Relaxed structures from a DFT study of these cases:
- an O vacancy with added H near the interface of SiO2 on the polar faces of GaN
- an O vacancy near the interface of SiO2 on the polar faces of GaN

They can include metastable forms and reference structures, such as a clean host or a free molecule. Learned potentials proposed many of the starting structures, and made any amorphous part.

A periodic cell (Ga79H7N75O72Si33, net moment 1 μB), relaxed in r2SCAN:
266
Lattice="11.4786 0 0 -0.4415 11.4701 0 0.483 -0.349 25.1699" pbc="T T T"
N 2.312 8.874 0.432
N 8.469 7.228 0.511
N 4.607 11.143 0.602
N 9.393 4.207 0.699
N 6.262 4.906 0.742
N 3.234 5.759 0.716
N 0.127 6.505 0.72
N 5.422 8.04 0.686
N 1.901 0.488 0.845
N 1.022 3.495 0.848
N 10.721 9.591 0.824
N 7.734 10.383 0.841
N 10.327 1.212 0.903
N 7.212 1.95 0.894
N 4.126 2.749 0.963
Ga 4.083 9.376 1.216
Ga 8.027 5.457 1.27
Ga 1.891 7.089 1.264
Ga 10.265 7.763 1.256
Ga 7.211 8.577 1.327
Ga 1.041 10.116 1.319
Ga 6.772 0.14 1.389
Ga 3.731 0.91 1.351
Ga 8.992 2.456 1.438
Ga 2.776 4.021 1.436
Ga 11.133 4.764 1.367
Ga 5.011 6.229 1.369
Ga 0.576 1.729 1.501
Ga 5.896 3.212 1.524
Ga 9.467 10.915 1.497
N 1.913 7.075 3.245
N 10.266 7.805 3.245
N 4.107 9.345 3.216
N 6.772 0.147 3.349
N 3.694 0.916 3.329
N 11.162 4.749 3.324
N 8.079 5.519 3.258
N 5.006 6.282 3.308
N 7.208 8.564 3.28
N 1.036 10.098 3.28
N 0.599 1.704 3.419
N 8.972 2.462 3.388
N 5.891 3.215 3.437
N 2.784 4.003 3.367
N 9.435 10.873 3.418
Ga 3.233 5.8 3.94
Ga 0.136 6.551 3.902
Ga 8.525 7.285 3.938
Ga 5.431 8.077 3.918
Ga 2.364 8.844 3.929
Ga 1.927 0.404 3.968
Ga 10.307 1.196 4.032
Ga 7.216 1.927 4.018
Ga 4.105 2.705 3.996
Ga 1.017 3.499 3.999
Ga 9.391 4.261 3.972
Ga 6.335 5.022 3.979
Ga 10.758 9.569 3.954
Ga 7.657 10.341 3.979
Ga 4.562 11.106 3.958
N 1.914 0.407 5.92
N 4.109 2.716 5.942
N 1.02 3.485 5.93
N 9.392 4.256 5.925
N 6.331 5.025 5.926
N 3.253 5.794 5.883
N 0.147 6.552 5.872
N 8.529 7.296 5.902
N 5.45 8.075 5.89
N 2.37 8.857 5.89
N 10.766 9.588 5.909
N 7.666 10.346 5.936
N 4.57 11.113 5.92
N 10.312 1.185 5.975
N 7.212 1.939 5.956
Ga 3.674 0.918 6.549
Ga 2.783 4.021 6.536
Ga 11.17 4.761 6.525
Ga 1.928 7.065 6.498
Ga 10.293 7.82 6.54
Ga 6.78 0.151 6.567
Ga 0.613 1.695 6.582
Ga 8.979 2.462 6.575
Ga 5.89 3.237 6.554
Ga 8.08 5.527 6.596
Ga 5.01 6.296 6.562
Ga 7.212 8.567 6.568
Ga 4.134 9.334 6.566
Ga 1.036 10.108 6.582
Ga 9.441 10.854 6.573
N 1.955 7.071 8.426
N 6.792 0.157 8.521
N 3.672 0.925 8.494
N 0.633 1.695 8.536
N 8.981 2.447 8.518
N 5.89 3.244 8.502
N 2.769 4.039 8.465
N 11.166 4.753 8.461
N 5.025 6.292 8.524
N 10.286 7.832 8.496
N 7.226 8.571 8.534
N 4.153 9.333 8.54
N 9.462 10.85 8.533
N 8.068 5.521 8.564
N 1.036 10.117 8.56
Ga 4.086 2.75 9.046
Ga 0.184 6.554 8.998
Ga 10.337 1.183 9.136
Ga 7.201 1.959 9.14
Ga 1.023 3.505 9.15
Ga 9.414 4.234 9.138
Ga 2.359 8.82 9.138
Ga 4.57 11.154 9.111
Ga 1.938 0.427 9.243
Ga 6.294 5.002 9.237
Ga 3.248 5.798 9.158
Ga 8.543 7.3 9.2
Ga 5.486 8.044 9.197
Ga 10.767 9.576 9.227
Ga 7.693 10.357 9.164
N 4.033 2.785 10.929
N 0.245 6.576 10.865
N 10.359 1.189 11.063
N 7.172 1.96 11.094
N 0.982 3.536 11.1
N 9.404 4.21 11.084
N 3.267 5.811 11.076
N 2.401 8.827 11.093
N 7.734 10.369 11.106
N 4.564 11.171 11.084
N 8.541 7.28 11.183
N 5.506 8.063 11.22
N 1.976 0.434 11.252
N 6.247 4.973 11.255
N 10.798 9.529 11.284
Ga 4.161 9.366 11.463
Ga 11.164 4.876 11.582
Ga 6.809 0.163 11.702
Ga 3.773 1.067 11.716
Ga 8.975 2.419 11.678
Ga 5.755 3.13 11.713
Ga 10.376 7.628 11.685
Ga 2.764 4.046 11.751
Ga 8.052 5.455 11.764
Ga 1.925 7.026 11.775
Ga 9.494 10.907 11.758
Ga 0.603 1.757 11.85
Ga 7.284 8.617 11.871
Ga 1.128 10.078 11.889
Ga 4.936 6.286 11.957
O 10.666 6.025 13.066
O 4.894 2.012 13.181
H 2.777 3.965 13.276
H 1.71 6.922 13.28
H 0.549 1.768 13.396
O 8.81 1.927 13.449
O 6.155 11.218 13.429
O 8.204 5.275 13.554
O 7.392 8.877 13.686
O 1.358 9.743 13.661
O 4.76 6.384 13.785
Si 9.633 5.531 14.232
Si 9.551 0.868 14.362
Si 6.951 10.246 14.423
Si 4.945 2.382 14.784
O 6.046 3.595 14.851
O 10.142 4.163 14.916
O 3.095 8.059 14.932
Si 2.298 9.471 14.932
O 3.44 10.641 14.938
O 8.316 11.067 14.933
Si 3.877 6.648 15.114
O 3.499 2.872 15.311
O 2.774 5.441 15.305
O 9.641 6.751 15.297
O 10.503 1.573 15.45
O 5.415 1.142 15.707
O 0.966 3.393 15.683
O 5.946 10.109 15.693
Si 10.874 3.12 15.901
Si 2.469 3.967 15.911
O 7.35 5.799 16.017
Si 4.638 11.039 15.962
Si 6.753 4.275 16.144
O 1.456 9.556 16.295
Si 8.506 6.892 16.428
O 4.739 6.74 16.531
O 8.155 8.47 16.623
O 7.879 3.245 16.675
O 10.431 9.873 16.86
O 5.598 4.397 17.279
O 10.32 3.265 17.435
O 2.603 4.063 17.497
Si 0.429 9.59 17.511
Si 8.951 9.611 17.478
O 4.139 10.798 17.477
O 8.004 10.908 17.676
Si 5.236 5.885 17.842
O 9.09 6.436 17.865
Si 8.789 3.146 18.024
O 0.466 8.168 18.307
O 0.855 10.797 18.525
O 6.572 6.375 18.675
O 8.529 1.764 18.802
Si 2.7 4.829 18.898
O 4.033 5.76 18.91
Si 4.799 -0.184 19.007
Si 7.934 0.273 18.985
O 9.304 9.154 18.998
O 6.343 0.264 19.131
O 8.339 4.314 19.063
O 1.415 5.784 19.143
Si 8.108 5.924 19.053
O 3.917 1.154 19.261
Si 0.955 7.275 19.573
O 2.811 3.632 19.959
O 3.955 10.045 19.994
Si 1.132 -0.171 20.067
O 2.247 7.998 20.221
O 1.6 1.357 20.331
Si 3.069 2.08 20.297
Si 9.367 10.069 20.345
O 8.073 11.033 20.329
O 8.576 6.568 20.452
O 10.621 11.081 20.458
O 11.205 7.102 20.637
Si 2.819 9.34 20.926
O 1.592 10.389 21.045
Si 9.743 7.33 21.285
O 9.439 8.916 21.458
O 3.948 2.188 21.648
O 5.347 0.045 22.326
O 3.232 8.913 22.443
Si 4.836 1.489 22.789
O 9.653 6.746 22.817
O 5.732 8.978 23.402
O 6.059 2.252 23.542
O 4.928 4.482 23.505
O 11.074 4.605 23.536
O 1.115 7.669 23.516
O 9.794 2.241 23.614
O 8.374 4.421 23.629
O 2.337 5.064 23.558
O 1.133 1.203 23.724
O 6.981 6.578 23.654
O 7.802 -0.234 23.792
O 4.288 6.926 23.799
O 8.331 8.65 23.831
Si 2.295 8.713 23.774
Ga 5.613 10.72 23.774
O 9.926 10.665 23.814
O 3.71 1.063 23.946
Ga 0.77 5.914 23.929
Si 8.535 7.063 23.943
O 1.672 10.221 23.863
Si 9.804 3.781 24.044
Ga 6.614 4.015 23.961
Ga 10.869 0.906 24.101
Si 3.788 5.399 24.09
Si 5.745 7.578 24.085
Si 8.46 10.185 24.24
Si 2.328 0.299 24.256
H 7.67 1.567 25.037
H 1.513 3.094 24.994
H 11.148 9.361 24.977
H 4.684 2.422 25.118

A periodic cell (Ga79H7N75O72Si33, charge +1), relaxed in r2SCAN:
266
Lattice="11.4786 0 0 -0.4415 11.4701 0 0.483 -0.349 25.1699" pbc="T T T"
N 2.31 8.857 0.438
N 8.466 7.209 0.516
N 4.604 11.124 0.609
N 9.39 4.189 0.705
N 6.259 4.888 0.749
N 3.231 5.74 0.719
N 0.126 6.488 0.722
N 5.418 8.02 0.69
N 10.717 9.572 0.832
N 1.896 0.469 0.851
N 10.322 1.195 0.913
N 7.207 1.932 0.905
N 1.017 3.476 0.854
N 7.729 10.364 0.852
N 4.12 2.73 0.971
Ga 4.08 9.356 1.216
Ga 8.024 5.438 1.27
Ga 1.889 7.07 1.264
Ga 10.262 7.744 1.255
Ga 7.206 8.557 1.328
Ga 1.036 10.098 1.32
Ga 6.767 0.121 1.393
Ga 3.726 0.891 1.351
Ga 8.987 2.439 1.442
Ga 2.771 4.003 1.437
Ga 11.13 4.746 1.366
Ga 5.007 6.209 1.37
Ga 0.572 1.711 1.505
Ga 5.89 3.192 1.528
Ga 9.463 10.897 1.501
N 1.907 7.051 3.249
N 10.261 7.782 3.25
N 4.099 9.322 3.22
N 3.686 0.894 3.335
N 11.155 4.726 3.328
N 8.071 5.495 3.263
N 4.997 6.258 3.313
N 7.2 8.541 3.286
N 1.028 10.076 3.288
N 6.764 0.125 3.359
N 0.59 1.681 3.428
N 8.964 2.439 3.398
N 5.882 3.193 3.445
N 2.775 3.98 3.373
N 9.427 10.851 3.429
Ga 3.226 5.775 3.941
Ga 0.13 6.526 3.898
Ga 8.517 7.26 3.932
Ga 5.42 8.052 3.914
Ga 2.357 8.82 3.925
Ga 1.92 0.383 3.967
Ga 10.298 1.173 4.033
Ga 7.207 1.906 4.018
Ga 4.095 2.682 3.998
Ga 1.009 3.476 4.001
Ga 9.384 4.239 3.972
Ga 6.326 5 3.979
Ga 10.75 9.546 3.953
Ga 7.648 10.319 3.978
Ga 4.551 11.083 3.955
N 1.903 0.384 5.927
N 1.009 3.457 5.938
N 9.382 4.23 5.933
N 6.319 5 5.932
N 3.241 5.764 5.89
N 0.139 6.521 5.876
N 8.519 7.265 5.901
N 5.433 8.046 5.891
N 2.361 8.828 5.893
N 10.754 9.56 5.919
N 7.652 10.321 5.949
N 4.553 11.087 5.924
N 10.299 1.158 5.988
N 7.2 1.918 5.964
N 4.096 2.691 5.952
Ga 2.769 3.993 6.542
Ga 11.161 4.732 6.526
Ga 1.918 7.036 6.496
Ga 10.281 7.784 6.526
Ga 7.197 8.53 6.549
Ga 6.759 0.131 6.555
Ga 3.661 0.894 6.55
Ga 0.602 1.669 6.581
Ga 8.966 2.439 6.572
Ga 5.875 3.214 6.554
Ga 8.068 5.499 6.593
Ga 4.995 6.267 6.562
Ga 4.123 9.307 6.563
Ga 1.032 10.082 6.568
Ga 9.43 10.827 6.567
N 1.943 7.039 8.429
N 6.762 0.14 8.518
N 3.653 0.898 8.505
N 0.614 1.664 8.549
N 8.965 2.423 8.528
N 5.872 3.218 8.51
N 2.749 4.007 8.48
N 11.154 4.716 8.47
N 5.006 6.258 8.532
N 10.272 7.785 8.49
N 7.205 8.524 8.519
N 4.141 9.306 8.55
N 8.053 5.491 8.57
N 1.035 10.09 8.553
N 9.444 10.816 8.561
Ga 0.177 6.513 8.995
Ga 10.32 1.172 9.123
Ga 7.183 1.94 9.136
Ga 4.069 2.723 9.054
Ga 9.401 4.214 9.14
Ga 2.348 8.786 9.132
Ga 7.636 10.312 9.097
Ga 4.545 11.126 9.113
Ga 1.922 0.401 9.243
Ga 1.008 3.471 9.165
Ga 6.28 4.974 9.241
Ga 3.231 5.765 9.165
Ga 8.526 7.267 9.194
Ga 5.467 8.007 9.193
Ga 10.78 9.516 9.166
N 4.016 2.756 10.941
N 0.233 6.536 10.864
N 10.316 1.132 11.099
N 7.162 1.942 11.1
N 0.951 3.483 11.13
N 9.392 4.183 11.095
N 3.246 5.776 11.091
N 2.378 8.797 11.09
N 7.664 10.316 11.053
N 4.543 11.14 11.111
N 8.524 7.253 11.186
N 5.487 8.031 11.228
N 1.953 0.411 11.26
N 6.236 4.947 11.265
N 10.798 9.479 11.275
Ga 9.447 10.795 11.405
Ga 4.135 9.326 11.461
Ga 11.15 4.845 11.593
Ga 6.784 0.147 11.673
Ga 3.752 1.044 11.721
Ga 8.95 2.403 11.673
Ga 5.736 3.113 11.729
Ga 10.362 7.579 11.687
Ga 2.741 4.012 11.769
Ga 8.037 5.428 11.778
Ga 1.908 6.997 11.781
Ga 0.58 1.706 11.885
Ga 7.26 8.575 11.868
Ga 1.129 10.057 11.894
Ga 4.919 6.254 11.964
O 10.654 6.041 13.068
O 4.902 2.053 13.211
H 2.736 3.937 13.295
H 1.684 6.931 13.288
O 6.731 -0.099 13.441
H 0.447 1.655 13.435
O 8.903 2.055 13.504
O 8.211 5.279 13.572
O 7.443 8.963 13.663
O 1.4 9.804 13.67
O 4.781 6.384 13.791
Si 9.621 5.604 14.256
Si 7.024 10.33 14.401
Si 9.36 1.185 14.696
Si 4.959 2.434 14.812
O 6.07 3.638 14.893
O 3.127 8.092 14.89
Si 2.345 9.511 14.935
O 3.513 10.659 14.945
O 8.456 11.153 14.853
O 10.161 4.294 15.028
Si 3.895 6.681 15.111
O 3.51 2.919 15.339
O 2.781 5.486 15.309
O 9.616 6.867 15.27
O 5.445 1.195 15.728
O 10.423 1.754 15.703
O 6.047 10.216 15.687
O 0.98 3.469 15.781
Si 2.502 4.028 15.955
O 7.372 5.864 16.022
Si 4.694 11.086 15.977
Si 10.893 3.319 16.072
Si 6.778 4.342 16.176
O 1.511 9.589 16.303
Si 8.514 6.974 16.441
O 4.747 6.791 16.528
O 7.923 3.31 16.703
O 8.18 8.556 16.652
O 10.485 9.911 16.87
O 5.64 4.475 17.321
O 2.675 4.136 17.53
Si 0.481 9.613 17.522
Si 9.009 9.676 17.507
O 4.208 10.82 17.488
O 10.332 3.487 17.588
O 8.103 11.015 17.68
Si 5.253 5.971 17.859
O 9.101 6.492 17.869
Si 8.782 3.263 18.105
O 0.499 8.18 18.296
O 0.909 10.81 18.543
O 6.582 6.514 18.663
O 8.557 1.855 18.837
Si 2.752 4.889 18.943
O 4.065 5.848 18.94
Si 4.858 -0.158 19.025
Si 7.995 0.345 19.007
O 9.347 9.218 19.024
O 6.405 0.294 19.13
O 8.257 4.416 19.111
Si 8.099 6.036 19.07
O 1.452 5.819 19.19
O 3.978 1.183 19.271
Si 0.978 7.316 19.59
O 2.897 3.678 19.98
O 4.014 10.066 20.002
Si 1.192 -0.121 20.076
O 2.255 8.068 20.227
O 1.641 1.419 20.291
Si 3.122 2.116 20.3
O 8.138 11.107 20.346
Si 9.422 10.129 20.377
O 8.577 6.676 20.459
O 10.685 11.127 20.48
O 11.217 7.149 20.64
Si 2.864 9.388 20.944
O 1.675 10.479 21.068
Si 9.765 7.388 21.307
O 9.483 8.977 21.491
O 3.97 2.193 21.669
O 5.361 0.038 22.33
O 3.25 8.93 22.458
Si 4.843 1.476 22.807
O 9.664 6.759 22.818
O 5.735 8.961 23.407
O 4.934 4.472 23.505
O 11.07 4.595 23.54
O 1.134 7.645 23.506
O 6.06 2.237 23.573
O 9.789 2.228 23.619
O 8.376 4.419 23.636
O 2.338 5.038 23.561
O 1.13 1.188 23.73
O 6.981 6.561 23.655
O 7.801 -0.247 23.805
O 4.282 6.912 23.802
O 8.326 8.635 23.84
Si 2.301 8.699 23.777
Ga 5.613 10.702 23.779
O 9.924 10.65 23.83
Ga 0.775 5.896 23.929
Si 8.535 7.047 23.945
O 1.655 10.199 23.875
O 3.71 1.034 23.951
Si 9.803 3.768 24.048
Ga 6.617 4.004 23.968
Ga 10.866 0.893 24.108
Si 3.788 5.381 24.089
Si 5.743 7.56 24.087
Si 8.457 10.169 24.25
Si 2.322 0.279 24.259
H 7.663 1.549 25.048
H 1.509 3.073 25
H 11.143 9.347 24.985
H 4.684 2.406 25.126

A periodic cell (Ga79H7N75O72Si33, net moment 1 μB), relaxed in r2SCAN:
266
Lattice="11.4786 0 0 -0.4415 11.4701 0 0.483 -0.349 25.1699" pbc="T T T"
N 2.312 8.844 0.43
N 8.468 7.196 0.503
N 4.604 11.111 0.602
N 9.392 4.177 0.696
N 6.26 4.875 0.741
N 3.232 5.727 0.713
N 0.128 6.474 0.714
N 5.419 8.006 0.682
N 1.898 0.458 0.844
N 1.02 3.463 0.848
N 10.719 9.559 0.823
N 7.73 10.351 0.843
N 10.325 1.183 0.904
N 7.209 1.92 0.895
N 4.121 2.717 0.965
Ga 10.263 7.73 1.249
Ga 4.082 9.343 1.212
Ga 3.727 0.877 1.35
Ga 8.025 5.426 1.264
Ga 1.89 7.058 1.26
Ga 7.208 8.543 1.32
Ga 1.039 10.085 1.315
Ga 6.768 0.109 1.387
Ga 8.988 2.426 1.435
Ga 2.773 3.99 1.436
Ga 11.132 4.733 1.362
Ga 5.009 6.196 1.366
Ga 0.574 1.698 1.5
Ga 5.892 3.18 1.522
Ga 9.464 10.884 1.492
N 1.909 7.037 3.243
N 10.262 7.766 3.238
N 4.101 9.308 3.212
N 6.764 0.112 3.347
N 3.688 0.88 3.33
N 11.157 4.711 3.322
N 8.072 5.481 3.253
N 4.999 6.244 3.307
N 7.201 8.525 3.274
N 1.032 10.062 3.279
N 0.593 1.667 3.421
N 8.965 2.425 3.387
N 5.883 3.179 3.436
N 2.777 3.966 3.37
N 9.429 10.836 3.416
Ga 3.228 5.762 3.941
Ga 0.131 6.513 3.898
Ga 8.519 7.246 3.93
Ga 5.423 8.038 3.914
Ga 2.359 8.806 3.925
Ga 10.752 9.53 3.945
Ga 1.921 0.368 3.967
Ga 10.3 1.159 4.028
Ga 7.207 1.891 4.013
Ga 4.099 2.668 3.998
Ga 1.01 3.461 4.001
Ga 9.385 4.225 3.968
Ga 6.329 4.986 3.979
Ga 7.648 10.304 3.971
Ga 4.554 11.068 3.954
N 1.906 0.368 5.926
N 4.101 2.675 5.948
N 1.012 3.442 5.937
N 9.383 4.216 5.923
N 6.321 4.984 5.928
N 3.244 5.749 5.887
N 0.141 6.508 5.87
N 8.521 7.25 5.891
N 5.435 8.031 5.884
N 2.364 8.812 5.888
N 10.758 9.541 5.899
N 7.65 10.304 5.928
N 4.558 11.071 5.917
N 10.302 1.144 5.975
N 7.2 1.901 5.951
Ga 3.67 0.876 6.549
Ga 2.775 3.978 6.541
Ga 11.158 4.72 6.523
Ga 1.92 7.021 6.499
Ga 10.281 7.773 6.533
Ga 6.767 0.114 6.561
Ga 0.601 1.651 6.582
Ga 8.965 2.423 6.568
Ga 5.881 3.198 6.56
Ga 8.071 5.486 6.598
Ga 5 6.254 6.567
Ga 7.2 8.518 6.553
Ga 4.127 9.293 6.568
Ga 1.028 10.061 6.569
Ga 9.43 10.804 6.556
N 1.944 7.023 8.428
N 6.772 0.124 8.511
N 3.669 0.881 8.502
N 8.963 2.403 8.51
N 5.875 3.202 8.51
N 2.755 3.992 8.479
N 11.15 4.704 8.464
N 5.01 6.246 8.531
N 10.273 7.776 8.484
N 7.208 8.508 8.508
N 4.144 9.292 8.546
N 1.031 10.068 8.545
N 9.445 10.787 8.508
N 0.614 1.645 8.559
N 8.057 5.472 8.566
Ga 0.17 6.507 8.999
Ga 10.286 1.112 9.11
Ga 4.078 2.706 9.062
Ga 1.007 3.474 9.133
Ga 9.396 4.185 9.15
Ga 2.35 8.772 9.138
Ga 7.664 10.297 9.129
Ga 4.566 11.107 9.129
Ga 1.942 0.363 9.201
Ga 7.191 1.919 9.152
Ga 6.284 4.96 9.247
Ga 3.236 5.756 9.169
Ga 8.527 7.256 9.201
Ga 5.478 7.999 9.204
Ga 10.757 9.52 9.217
N 4.02 2.74 10.946
N 0.236 6.502 10.864
N 10.302 1.089 11.044
N 7.666 10.298 11.033
N 7.171 1.926 11.105
N 0.953 3.477 11.142
N 9.386 4.158 11.093
N 3.248 5.756 11.092
N 2.389 8.781 11.09
N 4.545 11.129 11.12
N 8.522 7.239 11.184
N 5.489 8.012 11.227
N 10.813 9.45 11.227
N 1.967 0.391 11.284
N 6.236 4.931 11.264
Ga 0.552 1.654 11.503
Ga 4.145 9.314 11.481
Ga 11.12 4.838 11.607
Ga 6.819 0.115 11.688
Ga 8.968 2.365 11.734
Ga 5.755 3.092 11.736
Ga 10.365 7.58 11.676
Ga 3.783 1.035 11.757
Ga 2.762 3.998 11.779
Ga 8.041 5.417 11.779
Ga 1.906 6.98 11.778
Ga 9.426 10.755 11.825
Ga 7.268 8.591 11.886
Ga 1.098 10.006 11.892
Ga 4.927 6.246 11.966
O 10.648 6.027 13.071
O 4.882 2.048 13.219
H 2.715 3.918 13.302
H 1.683 6.92 13.285
O 6.728 -0.092 13.451
O 9.042 1.999 13.504
O 8.201 5.274 13.571
H 11.086 0.511 13.71
O 7.386 8.959 13.678
O 1.423 9.812 13.662
O 4.763 6.361 13.79
Si 9.612 5.589 14.264
Si 9.826 0.95 14.434
Si 7.091 10.379 14.418
Si 4.947 2.439 14.824
O 6.05 3.648 14.889
O 3.121 8.088 14.877
Si 2.359 9.516 14.932
O 3.531 10.655 14.946
O 8.492 11.132 14.885
O 10.149 4.298 15.046
Si 3.883 6.677 15.111
O 3.491 2.929 15.332
O 2.765 5.49 15.32
O 9.595 6.868 15.261
O 10.429 1.735 15.72
O 6.076 10.242 15.694
O 5.413 1.209 15.751
O 0.955 3.476 15.759
Si 2.468 4.026 15.95
O 7.334 5.889 16.014
Si 4.721 11.086 15.972
Si 10.855 3.263 16.06
Si 6.761 4.354 16.171
O 1.52 9.593 16.299
Si 8.494 6.981 16.429
O 4.727 6.809 16.53
O 7.897 3.358 16.736
O 8.176 8.561 16.66
O 10.49 9.912 16.861
O 5.602 4.486 17.303
O 2.643 4.126 17.53
Si 0.482 9.611 17.511
Si 9.007 9.693 17.49
O 4.22 10.808 17.484
O 10.326 3.491 17.593
O 8.095 11.014 17.697
Si 5.235 5.977 17.851
O 9.078 6.485 17.858
Si 8.78 3.271 18.105
O 0.505 8.172 18.28
O 0.912 10.797 18.548
O 6.563 6.502 18.669
O 8.541 1.868 18.853
Si 2.74 4.883 18.935
O 4.044 5.853 18.931
Si 4.863 -0.166 19.014
Si 7.994 0.356 19.007
O 9.364 9.232 19.012
O 8.268 4.417 19.141
Si 8.086 6.029 19.063
O 6.403 0.293 19.151
O 1.44 5.811 19.204
O 3.974 1.172 19.262
Si 0.97 7.314 19.58
O 2.905 3.675 19.977
O 4.012 10.06 19.998
Si 1.192 -0.123 20.073
O 2.242 8.069 20.227
O 1.641 1.418 20.288
Si 3.124 2.111 20.287
O 8.558 6.694 20.448
Si 9.422 10.137 20.365
O 8.141 11.117 20.35
O 10.69 11.129 20.491
O 11.206 7.156 20.629
Si 2.861 9.387 20.936
O 1.68 10.485 21.073
Si 9.752 7.397 21.289
O 9.476 8.984 21.484
O 3.971 2.183 21.66
O 5.358 0.024 22.328
O 3.25 8.922 22.452
Si 4.844 1.465 22.797
O 9.66 6.756 22.801
O 5.734 8.949 23.403
O 4.933 4.457 23.501
O 11.068 4.587 23.531
O 1.135 7.635 23.501
O 6.062 2.224 23.564
O 9.793 2.217 23.611
O 8.377 4.406 23.629
O 2.338 5.025 23.557
O 6.98 6.549 23.647
O 1.132 1.177 23.724
O 7.801 -0.258 23.798
O 4.283 6.898 23.795
O 8.322 8.624 23.833
Si 2.303 8.689 23.769
O 9.925 10.639 23.825
Ga 5.613 10.69 23.774
O 3.71 1.028 23.944
Ga 0.775 5.887 23.921
Si 8.535 7.037 23.932
O 1.656 10.188 23.871
Si 9.805 3.757 24.04
Ga 6.617 3.99 23.96
Ga 10.868 0.881 24.099
Si 3.788 5.368 24.085
Si 5.743 7.547 24.081
Si 8.457 10.158 24.241
Si 2.324 0.268 24.252
H 7.663 1.537 25.038
H 1.513 3.06 24.995
H 11.147 9.332 24.976
H 4.68 2.391 25.12
